Relaxed structures from a DFT study of these cases:
- an O vacancy with added H near the interface of amorphous HfO2 on amorphous InGaZn4O7
- an O vacancy near the interface of amorphous HfO2 on amorphous InGaZn4O7

They can include metastable forms and reference structures, such as a clean host or a free molecule. Learned potentials proposed many of the starting structures, and made any amorphous part.

A periodic cell (Ga11HHf40In11O156Zn44, charge +3), relaxed in r2SCAN:
263
Lattice="11 0 0 0 11 0 0 0 26.5684" pbc="T T T"
O 4.388 8.571 0.073
O 2.944 6.41 0.587
O 10.931 7.122 0.577
In 1.486 2.522 0.88
O 9.69 9.506 0.905
O 6.719 8.983 0.969
Zn 0.116 10.798 1.095
Zn 7.312 7.136 1.157
O 6.159 5.567 1.331
O 1.877 9.972 1.268
O 1.196 4.481 1.442
Zn 2.853 8.342 1.379
Zn 5.876 1.791 1.477
In 7.953 10.504 1.636
O 5.145 10.976 1.56
O 10.847 1.567 2.039
Zn 4.386 5.987 1.952
Zn 3.288 0.03 2.145
Zn 10.145 7.903 2.21
O 7.771 1.431 2.356
O 2.613 1.832 2.493
O 5.385 3.249 2.616
Zn 5.495 9.133 2.575
O 8.891 4.113 2.669
Zn 6.919 4.366 2.699
Ga 9.281 2.349 2.792
O 8.399 7.245 2.814
O 4.174 7.786 2.827
Zn 1.425 5.146 3.199
O 3.408 5.399 3.584
O 7.018 9.934 3.625
Zn 0.962 1.816 3.743
O 0.087 6.485 3.663
In 3.712 3.201 3.758
O 10.25 9.151 3.921
O 3.962 10.534 4.001
In 9.043 5.677 4.129
Zn 5.753 0.236 4.385
O 1.692 3.507 4.433
O 9.94 1.848 4.527
Zn 8.19 8.652 4.472
O 7.097 4.839 4.63
Ga 3.587 7.024 4.566
O 2.167 8.327 4.566
Zn 10.121 10.914 4.724
Ga 0.387 7.927 4.78
O 1.259 0.268 5.108
O 4.994 2.034 5.058
Ga 2.72 9.995 5.181
Zn 6.356 3.323 5.459
O 8.272 7.157 5.696
O 5.04 7.349 5.65
Zn 1.036 4.641 5.922
O 10.049 4.912 5.87
Zn 9.547 3.026 6.115
Zn 6.519 6.114 6.056
O 8.896 10.353 6.123
O 2.365 6.046 6.261
O 5.983 10.812 6.391
O 0.097 7.903 6.593
Ga 1.175 1.296 6.671
O 7.751 2.363 6.746
Zn 5.372 8.943 6.675
Zn 4.658 1.269 6.795
Ga 7.672 0.447 6.935
O 0.444 2.936 6.947
O 5.383 4.477 6.892
O 3.264 9.433 6.896
In 9.496 6.508 7.32
O 2.844 1.078 7.439
Zn 3.71 5.235 7.415
Zn 10.179 9.512 7.372
Zn 1.983 7.613 7.55
O 0.152 0.199 7.759
O 7.711 5.398 7.978
O 6.377 8.273 8.27
In 6.619 3.556 8.397
Ga 2.649 10.398 8.479
O 5.223 1.962 8.554
Zn 0.651 3.826 8.73
O 10.778 5.564 8.734
O 7.696 0.193 8.752
O 3.539 6.839 8.791
O 9.432 8.334 8.783
O 2.627 4.066 8.875
O 1.507 8.993 8.94
Zn 3.324 2.283 9.233
Zn 4.653 8.33 9.325
Ga 0.237 0.87 9.477
In 6.755 6.386 9.509
Zn 5.781 0.447 9.603
O 4.204 10.204 9.598
O 10.658 2.54 9.833
In 7.731 9.269 9.775
O 2.04 0.718 9.877
O 5.393 4.821 10.055
O 7.382 2.984 10.413
In 3.332 5.463 10.369
Ga 10.306 5.883 10.45
In 10.948 8.894 10.355
Zn 8.317 1.244 10.458
O 10.088 10.861 10.46
O 6.098 7.931 10.748
O 8.443 6.094 10.839
O 4.046 2.007 11.149
O 6.929 10.91 11.117
O 0.495 7.071 11.225
Zn 5.58 3.274 11.356
Zn 8.43 4.214 11.494
O 8.943 8.809 11.513
In 3.303 10.934 11.533
O 10.409 4.495 11.691
Zn 10.732 2.568 11.794
O 2.266 4.598 11.98
O 1.591 9.761 12.05
O 3.729 6.805 12.072
Zn 2.628 2.704 12.29
Zn 2.108 7.924 12.271
Zn 9.352 10.533 12.315
Ga 5.216 7.849 12.37
O 9.124 1.501 12.499
Zn 8.373 7.289 12.518
O 4.68 9.593 12.52
O 1.027 1.735 12.949
Zn 6.327 10.714 12.938
Zn 0.619 5.486 12.957
O 5.115 3.973 13.172
O 8.136 4.142 13.424
O 6.532 7.009 13.389
Zn 3.422 5.162 13.511
O 3.788 0.681 13.665
O 6.532 1.568 13.74
Zn 6.493 5.092 13.812
Zn 0.971 10.768 13.771
Ga 8.195 2.324 13.878
O 9.557 6.59 13.913
O 1.502 7.065 13.886
O 10.126 9.835 13.966
O 2.933 3.104 14.272
O 7.096 9.485 14.251
Zn 10.833 7.998 14.399
Zn 3.869 9.916 14.419
O 0.123 4.36 14.53
Hf 4.765 2.182 14.573
Hf 1.101 2.658 14.925
O 4.398 8.117 14.882
O 2.025 9.594 15.07
Hf 9.31 5.052 15.187
O 9.125 2.818 15.428
H 4.88 4.701 15.4
O 3.206 5.616 15.407
Hf 6.436 7.807 15.415
Hf 8.694 9.988 15.444
O 0.651 0.836 15.584
O 7.233 5.659 15.597
Hf 2.512 7.493 15.747
O 5.103 3.96 15.985
O 8.347 8.153 16.174
O 7.837 0.587 16.31
O 4.972 1.284 16.312
O 0.56 7.714 16.269
O 1.871 3.169 16.719
O 10.192 9.8 16.714
O 5.974 9.418 16.827
Hf 1.217 10.26 16.93
O 9.634 5.814 17.002
O 5.447 6.857 17.025
Hf 3.28 4.528 17.181
Hf 8.942 2.072 17.364
O 2.916 8.819 17.352
Hf 6.092 0.384 17.605
Hf 6.57 5.158 17.552
Hf 10.046 7.844 17.588
O 7.688 3.538 17.825
O 10.4 3.422 17.945
O 2.09 0.664 17.981
O 2.539 6.157 17.983
Hf 4.716 8.412 18.097
O 10.389 0.912 18.299
Hf 1.055 2.247 18.498
O 4.905 4.479 18.503
O 0.4 9.264 18.721
O 7.788 0.872 18.826
O 7.756 6.156 18.831
O 8.715 8.837 18.932
O 4.994 10.232 18.908
O 2.474 3.755 19.087
Hf 9.577 5.01 19.082
O 0.004 6.654 19.112
O 5.366 1.743 19.313
Hf 9.461 10.676 19.661
O 5.636 7.642 19.784
Hf 1.747 5.662 19.909
Hf 4.292 3.349 20.136
O 8.748 3.604 20.346
Hf 7.723 7.741 20.332
O 0.151 4.444 20.35
O 0.83 1.908 20.477
O 2.711 7.521 20.539
Hf 1.222 8.929 20.465
Hf 4.479 0.125 20.588
Hf 7.286 2.111 20.633
O 2.528 10.423 20.583
O 9.107 1.201 20.973
O 9.02 6.409 21.004
O 5.986 3.676 21.118
O 10.966 10.442 21.074
O 3.405 4.982 21.171
O 3.481 1.778 21.256
O 8.427 9.587 21.32
O 6.298 0.502 21.425
Hf 10.308 2.85 21.496
Hf 4.667 7.45 21.629
O 4.738 9.53 21.852
Hf 1.687 0.775 21.955
O 0.008 8.103 22.066
O 6.724 8.034 22.172
O 1.217 5.934 22.294
O 5.67 5.963 22.559
O 7.544 2.508 22.726
Hf 10.002 6.17 22.719
O 1.483 3.119 22.818
Hf 6.612 10.037 22.767
Hf 9.943 9.95 22.859
O 10.864 1.128 22.963
O 10.138 4.13 23.029
O 1.702 9.761 23.039
Hf 6.39 4.171 23.114
Hf 2.687 4.608 23.054
O 3.561 7.402 23.327
Hf 1.545 7.715 23.471
O 4.458 3.535 23.618
O 8.121 5.49 23.567
O 8.285 10.839 23.65
O 8.956 8.09 23.686
O 2.372 1.019 23.891
Hf 7.066 7.142 24.141
O 5.694 0.617 24.239
O 6.082 8.941 24.525
Hf 0.479 2.387 24.567
O 10.977 6.767 24.577
Hf 7.668 1.502 24.684
O 2.393 5.71 24.744
Zn 9.094 4.108 24.845
O 10.775 9.697 24.759
Hf 4.044 1.926 24.905
O 9.5 2.1 25.049
O 7.135 3.551 25.05
Hf 1.865 10.41 25.113
O 5.589 6.051 25.186
O 2.123 8.385 25.311
Hf 3.892 7.112 25.428
O 2.342 2.979 25.574
O 10.94 4.136 25.625
Hf 9.851 8.145 25.707
O 3.668 0.065 25.833
O 8.131 7.153 25.936
O 0.788 0.903 26.079
Hf 5.534 10.189 26.124
Zn 5.906 4.397 26.347
O 7.249 0.404 26.358
O 5.055 2.626 26.441
Hf 1.054 5.649 26.361

A periodic cell (Ga11HHf40In11O156Zn44, net moment 1 μB), relaxed in r2SCAN:
263
Lattice="11 0 0 0 11 0 0 0 26.5684" pbc="T T T"
O 4.397 8.607 0.093
O 10.944 7.112 0.541
O 2.963 6.456 0.629
In 1.492 2.515 0.859
O 6.763 8.97 0.916
O 9.715 9.492 0.872
Zn 7.339 7.113 1.121
Zn 0.139 10.797 1.059
O 6.176 5.552 1.304
O 1.891 9.982 1.324
Zn 2.88 8.367 1.431
Zn 5.887 1.801 1.453
O 1.284 4.481 1.466
O 5.176 10.98 1.508
In 7.984 10.509 1.593
O 10.86 1.576 2.016
Zn 4.423 5.998 1.971
Zn 3.325 0.052 2.137
Zn 10.161 7.914 2.186
O 7.794 1.451 2.284
O 2.629 1.846 2.483
Zn 5.537 9.141 2.527
O 5.374 3.264 2.569
O 8.895 4.129 2.666
Zn 6.917 4.365 2.699
Ga 9.294 2.364 2.77
O 8.415 7.256 2.782
O 4.226 7.798 2.848
Zn 1.455 5.172 3.223
O 3.44 5.418 3.6
O 0.102 6.514 3.637
O 7.046 9.959 3.581
Zn 0.976 1.836 3.726
In 3.73 3.213 3.762
O 10.261 9.175 3.903
O 3.989 10.559 3.985
In 9.037 5.708 4.126
Zn 5.782 0.234 4.393
O 1.704 3.528 4.432
O 9.951 1.873 4.506
O 2.186 8.352 4.549
Zn 8.207 8.696 4.474
O 7.085 4.875 4.619
Ga 3.61 7.038 4.602
Zn 10.137 10.938 4.724
Ga 0.4 7.953 4.767
O 5.03 2.052 5.035
O 1.273 0.294 5.09
Ga 2.741 10.023 5.165
Zn 6.377 3.353 5.488
O 8.273 7.192 5.676
O 5.058 7.386 5.684
Zn 1.05 4.683 5.922
O 10.053 4.957 5.863
Zn 9.565 3.061 6.106
Zn 6.522 6.136 6.096
O 8.891 10.371 6.104
O 2.392 6.09 6.253
O 6.004 10.834 6.39
Ga 1.187 1.339 6.65
O 0.098 7.927 6.577
O 7.774 2.406 6.737
Zn 5.365 8.97 6.746
Zn 4.681 1.306 6.781
Ga 7.69 0.489 6.938
O 0.46 2.985 6.929
O 5.361 4.498 6.884
O 3.288 9.475 6.882
In 9.47 6.559 7.332
O 2.857 1.116 7.412
Zn 10.197 9.55 7.367
Zn 3.709 5.278 7.472
Zn 2.001 7.655 7.544
O 0.107 0.28 7.716
O 7.644 5.511 7.983
In 6.61 3.631 8.42
O 6.348 8.329 8.359
O 5.236 2.01 8.524
Ga 2.667 10.444 8.47
Zn 0.637 3.875 8.72
O 7.705 0.258 8.757
O 10.682 5.56 8.759
O 3.498 6.884 8.844
O 9.414 8.38 8.765
O 2.603 4.13 8.88
O 1.478 9.063 8.862
Zn 3.315 2.343 9.211
Zn 4.637 8.344 9.448
Ga 0.235 0.911 9.451
Zn 5.76 0.516 9.616
In 6.728 6.437 9.608
O 4.202 10.237 9.603
O 2.038 0.756 9.844
O 10.67 2.585 9.825
In 7.715 9.329 9.799
O 5.344 4.871 10.051
In 10.951 8.92 10.314
Zn 8.275 1.339 10.439
In 3.293 5.49 10.435
O 10.106 10.869 10.413
O 7.376 3.101 10.455
Ga 10.257 5.897 10.488
O 8.407 6.103 10.923
O 6.05 7.974 10.879
O 4.049 2.081 11.06
O 0.517 7.086 11.126
O 6.911 10.971 11.115
Zn 5.561 3.32 11.35
O 8.934 8.852 11.52
In 3.33 10.966 11.525
Zn 8.394 4.253 11.686
Zn 10.757 2.614 11.773
O 10.384 4.537 11.763
O 1.581 9.782 11.956
O 2.273 4.573 12.07
O 3.704 6.847 12.136
Zn 2.071 7.941 12.179
O 9.086 1.573 12.343
Zn 9.401 10.6 12.263
Zn 2.718 2.647 12.403
Zn 8.245 7.388 12.542
Ga 5.16 7.921 12.57
O 4.699 9.71 12.613
O 0.992 1.808 12.991
Zn 0.632 5.431 13.025
Zn 6.375 10.753 12.957
O 5.118 3.961 13.176
O 3.704 0.914 13.479
O 6.513 6.981 13.463
Zn 3.475 5.111 13.595
O 8.168 4.086 13.664
Zn 1.047 10.848 13.693
O 6.541 1.589 13.825
O 1.387 7.116 13.797
Ga 8.271 2.232 13.888
O 9.503 6.71 13.914
O 10.178 9.977 13.931
Zn 6.423 5.045 13.999
Zn 10.769 8.128 14.327
O 7.142 9.53 14.294
O 2.909 3.186 14.41
O 10.953 4.314 14.618
Zn 4.054 10.239 14.602
Hf 4.775 2.232 14.674
O 4.498 8.201 14.777
O 2.156 9.702 14.908
Hf 1.072 2.671 14.985
Hf 9.278 5.269 15.249
O 9.378 1.758 15.284
O 3.114 5.741 15.426
Hf 8.717 10.206 15.42
Hf 2.568 7.695 15.451
Hf 6.48 7.8 15.547
O 0.953 0.831 15.62
O 7.248 5.781 15.65
O 4.747 0.696 16.037
O 5.104 3.76 16.056
O 8.44 8.291 16.138
O 0.628 7.91 16.18
H 8.235 3.784 16.307
O 7.545 0.482 16.456
O 10.223 9.947 16.698
O 1.805 3.298 16.803
Hf 1.288 10.261 16.885
O 5.38 6.608 17.028
O 5.882 9.123 17.009
Hf 3.354 4.619 17.102
O 9.733 5.963 17.064
O 2.888 8.796 17.21
Hf 8.766 2.033 17.276
Hf 6.555 4.781 17.439
Hf 10.124 7.947 17.521
Hf 5.856 0.097 17.629
O 10.223 3.486 18.021
O 1.947 0.682 18.099
Hf 4.461 7.974 18.198
O 10.193 1.005 18.295
O 7.278 2.984 18.261
O 2.936 6.237 18.271
Hf 0.917 2.295 18.506
O 4.866 4.338 18.509
O 0.37 9.313 18.702
O 7.676 5.873 18.764
O 7.574 0.433 18.9
O 8.734 8.683 18.906
O 4.747 9.929 18.964
O 5.133 1.541 19.197
O 2.313 3.812 19.192
Hf 9.57 5.106 19.158
O 0.164 6.69 19.156
Hf 9.365 10.595 19.588
O 5.617 7.44 19.826
Hf 1.806 5.681 20.043
Hf 4.188 3.27 20.095
Hf 7.22 2.037 20.317
Hf 7.658 7.68 20.283
O 8.654 3.641 20.365
O 0.64 2.02 20.513
Hf 1.139 8.886 20.457
Hf 4.394 0.025 20.56
O 2.741 7.58 20.575
O 2.426 10.394 20.607
O 10.944 4.664 20.721
O 8.983 1.14 20.838
O 8.979 6.404 20.935
O 5.904 3.464 21.092
O 10.884 10.408 21.067
O 3.37 1.72 21.199
O 3.531 4.995 21.181
O 8.358 9.536 21.265
O 6.209 0.535 21.399
Hf 10.018 2.756 21.571
Hf 4.691 7.402 21.672
Hf 1.6 0.801 21.886
O 4.727 9.476 21.873
O 10.966 7.999 22.031
O 6.715 7.998 22.146
O 1.389 5.94 22.294
Hf 10.202 5.91 22.474
O 7.835 2.561 22.648
O 5.735 5.901 22.611
Hf 6.62 10.047 22.705
O 1.699 3.191 22.915
Hf 9.913 9.892 22.869
O 10.831 1.172 22.959
Hf 6.527 4.091 22.982
O 1.604 9.724 23.007
Hf 2.9 4.644 23.12
O 10.286 3.963 23.197
O 8.26 5.502 23.439
O 3.562 7.324 23.351
Hf 1.528 7.703 23.468
O 8.298 10.915 23.54
O 4.599 3.495 23.614
O 2.377 0.978 23.812
O 8.842 8.29 23.772
Hf 7.11 7.098 24.097
O 5.731 0.619 24.207
Hf 0.513 2.47 24.52
O 10.934 6.733 24.457
O 6.08 8.917 24.484
Hf 7.74 1.513 24.656
O 2.426 5.686 24.814
O 10.773 9.699 24.76
Hf 4.071 1.892 24.857
Zn 9.124 4.159 24.898
O 7.173 3.586 24.967
O 9.529 2.111 25.111
Hf 1.85 10.425 25.053
O 5.599 6.11 25.225
O 2.127 8.396 25.288
Hf 3.904 7.145 25.458
O 2.391 2.937 25.574
O 10.969 4.126 25.725
Hf 9.843 8.114 25.653
O 3.683 0.038 25.767
O 8.177 7.024 25.906
O 0.809 0.903 26.047
Hf 5.569 10.182 26.067
O 7.306 0.367 26.293
Zn 5.914 4.405 26.278
O 5.119 2.602 26.376
Hf 1.091 5.645 26.405

A periodic cell (Ga11HHf40In11O156Zn44, charge +1), relaxed in r2SCAN:
263
Lattice="11 0 0 0 11 0 0 0 26.5684" pbc="T T T"
O 4.376 8.559 0.141
O 10.943 7.08 0.53
O 2.944 6.422 0.648
In 1.523 2.443 0.844
O 9.72 9.457 0.843
O 6.759 8.915 0.923
Zn 0.177 10.731 1.023
Zn 7.346 7.059 1.106
O 6.176 5.503 1.32
Zn 5.899 1.738 1.453
O 1.275 4.411 1.454
Zn 2.861 8.307 1.477
O 1.851 9.896 1.531
O 5.168 10.922 1.536
In 7.987 10.455 1.575
O 10.88 1.521 1.995
Zn 4.425 5.962 1.977
Zn 10.167 7.883 2.165
Zn 3.326 10.982 2.18
O 7.817 1.391 2.272
O 2.647 1.793 2.479
Zn 5.54 9.07 2.528
O 5.402 3.184 2.598
Ga 9.314 2.309 2.745
O 8.897 4.071 2.664
Zn 6.923 4.308 2.702
O 8.426 7.206 2.773
O 4.235 7.734 2.9
Zn 1.471 5.1 3.21
O 3.451 5.341 3.595
O 7.045 9.906 3.585
Zn 0.988 1.759 3.704
O 0.112 6.438 3.651
In 3.745 3.144 3.764
O 10.256 9.105 3.901
O 3.974 10.513 4.034
In 9.039 5.654 4.108
Zn 5.77 0.144 4.421
O 1.712 3.441 4.432
Zn 8.209 8.634 4.447
O 9.958 1.813 4.488
O 7.09 4.814 4.63
Ga 3.588 6.953 4.637
O 2.183 8.293 4.575
Zn 10.136 10.877 4.694
Ga 0.401 7.889 4.764
O 5.041 1.977 5.049
O 1.248 0.228 5.103
Ga 2.722 9.963 5.191
Zn 6.39 3.281 5.495
O 8.275 7.15 5.672
O 5.026 7.295 5.765
Zn 1.01 4.602 5.884
O 10.023 4.884 5.853
Zn 9.532 2.988 6.088
Zn 6.523 6.061 6.092
O 8.898 10.332 6.089
O 2.348 6.007 6.154
O 5.972 10.734 6.429
Ga 1.163 1.285 6.647
O 0.086 7.895 6.585
O 7.758 2.327 6.723
Zn 4.67 1.255 6.794
Zn 5.282 8.883 6.849
Ga 7.669 0.422 6.912
O 0.426 2.922 6.939
O 5.323 4.38 6.877
O 3.237 9.427 6.922
In 9.463 6.495 7.311
O 2.838 1.076 7.393
Zn 3.68 5.226 7.375
Zn 10.168 9.522 7.375
Zn 1.896 7.567 7.557
O 0.115 0.231 7.763
O 7.598 5.491 7.925
In 6.496 3.619 8.498
Ga 2.612 10.439 8.486
O 5.212 1.92 8.569
O 6.134 8.31 8.617
O 7.692 0.157 8.718
Zn 0.67 3.832 8.712
O 10.822 5.582 8.656
O 3.381 6.75 8.669
O 9.402 8.368 8.783
O 2.623 4.059 8.882
O 1.481 9.022 8.947
Zn 3.319 2.288 9.24
Zn 5.789 0.336 9.517
Ga 0.213 0.968 9.467
Zn 4.29 8.26 9.483
In 6.747 6.462 9.58
O 4.146 10.214 9.625
O 2.011 0.765 9.836
O 10.679 2.635 9.897
In 7.786 9.296 9.875
O 5.432 4.89 10.026
Zn 8.294 1.264 10.42
O 7.376 2.991 10.431
In 3.393 5.416 10.375
Ga 10.402 5.871 10.397
In 10.954 9.002 10.38
O 10.024 0.03 10.468
O 8.558 6.05 10.697
O 3.93 2.138 11.142
O 0.565 7.097 11.132
O 6.948 10.893 11.082
O 6.709 7.843 11.218
O 3.835 7.373 11.302
Zn 8.459 4.249 11.501
In 3.337 0.052 11.569
Zn 5.693 2.904 11.627
O 9.168 8.928 11.568
O 10.503 4.557 11.719
Zn 10.616 2.61 11.902
Zn 2.176 8.077 12.012
O 1.538 9.918 11.963
O 2.464 4.807 12.164
Zn 8.345 7.333 12.314
Ga 5.248 8.017 12.357
Zn 9.339 10.701 12.368
Zn 2.648 2.759 12.514
O 4.677 9.727 12.552
O 9.001 1.611 12.664
Zn 0.753 5.665 12.872
Zn 6.313 10.765 12.938
O 6.272 1.69 13.236
O 0.897 1.89 13.186
O 5.021 4.012 13.205
O 8.095 4.267 13.388
O 3.63 0.935 13.577
Zn 1.034 10.919 13.647
O 5.917 6.948 13.67
O 1.534 7.437 13.699
O 9.443 6.738 13.773
Zn 3.43 5.064 13.911
Zn 6.39 5.089 13.933
Ga 7.923 2.46 14.02
O 10.183 10.026 14.022
Zn 10.737 8.103 14.214
O 7.09 9.473 14.207
O 2.831 3.205 14.468
O 0.241 4.749 14.545
Hf 4.797 2.407 14.673
Zn 3.951 10.466 14.821
Hf 0.87 2.925 15.089
Hf 9.305 5.191 15.104
O 4.334 8.58 15.096
H 6.834 2.866 15.202
O 1.916 10.125 15.194
O 9.42 3.045 15.353
Hf 8.679 10.01 15.396
Hf 6.39 7.828 15.501
Hf 2.453 7.933 15.515
O 7.268 5.681 15.608
O 3.002 5.989 15.551
O 4.949 0.881 16.037
O 7.861 0.689 16.109
O 4.907 3.981 16.082
O 0.462 7.969 16.109
O 8.389 8.134 16.087
O 0.235 1.35 16.194
O 1.825 3.492 16.811
O 9.989 9.956 16.896
O 9.658 5.843 16.981
O 5.371 6.761 16.993
O 6.079 9.303 16.973
Hf 1.047 10.455 17.084
Hf 9.159 1.992 17.191
Hf 3.331 4.797 17.195
Hf 6.532 4.928 17.409
O 2.724 8.887 17.364
Hf 10.054 7.829 17.525
Hf 6.048 0.238 17.569
O 7.733 3.368 17.674
O 2.161 0.759 18.037
O 10.38 3.459 18.093
Hf 4.472 8.173 18.122
O 2.98 6.379 18.436
O 10.456 0.922 18.485
Hf 1.075 2.346 18.463
O 4.923 4.425 18.546
O 7.792 0.68 18.691
O 7.643 5.997 18.78
O 0.322 9.254 18.766
O 4.83 10.116 18.839
O 8.684 8.662 18.89
Hf 9.495 5.027 19.105
O 0.087 6.574 19.056
O 5.366 1.649 19.224
O 2.381 3.887 19.2
Hf 9.421 10.542 19.555
O 5.531 7.557 19.787
Hf 4.27 3.355 20.111
Hf 1.761 5.706 20.073
O 8.639 3.538 20.294
Hf 7.625 7.645 20.257
Hf 4.439 0.057 20.518
Hf 7.245 1.978 20.45
O 0.736 2.079 20.508
Hf 1.176 8.949 20.527
O 2.469 10.456 20.55
O 10.885 4.657 20.714
O 2.637 7.562 20.772
O 9.01 1.067 20.882
O 8.929 6.351 20.942
O 3.447 1.758 21.133
O 5.972 3.511 21.111
O 10.899 10.433 21.075
O 3.557 5.029 21.217
O 8.368 9.495 21.252
O 6.246 0.474 21.408
Hf 10.081 2.72 21.512
Hf 4.661 7.357 21.66
O 4.711 9.475 21.817
Hf 1.655 0.855 21.857
O 10.948 7.965 22.007
O 6.682 7.971 22.142
O 1.354 5.856 22.314
Hf 10.171 5.87 22.456
O 7.761 2.492 22.645
O 5.742 5.88 22.614
Hf 6.583 9.978 22.734
Hf 9.871 9.869 22.823
O 10.878 1.163 22.945
O 1.711 3.13 22.911
O 1.645 9.664 22.912
Hf 6.52 4.078 23.027
Hf 2.894 4.606 23.137
O 10.259 3.9 23.166
O 3.576 7.266 23.366
Hf 1.535 7.654 23.419
O 8.249 5.453 23.466
O 8.269 10.87 23.542
O 4.595 3.462 23.629
O 2.496 0.91 23.738
O 8.808 8.261 23.76
Hf 7.092 7.063 24.095
O 5.705 0.564 24.216
O 10.936 6.71 24.44
Hf 0.479 2.453 24.517
O 6.026 8.861 24.501
Hf 7.723 1.465 24.66
O 10.79 9.652 24.69
O 2.427 5.643 24.833
Hf 4.078 1.843 24.864
Zn 9.108 4.129 24.897
Hf 1.855 10.389 24.935
O 7.173 3.534 24.993
O 9.517 2.058 25.108
O 5.59 6.062 25.235
O 2.145 8.385 25.241
O 2.369 2.885 25.548
Hf 3.894 7.114 25.469
Hf 9.849 8.08 25.616
O 10.939 4.107 25.703
O 3.646 10.994 25.797
O 8.18 6.992 25.896
O 0.83 0.834 26.005
Hf 5.531 10.136 26.093
O 7.271 0.323 26.299
Zn 5.901 4.36 26.293
O 5.107 2.561 26.4
Hf 1.08 5.602 26.41
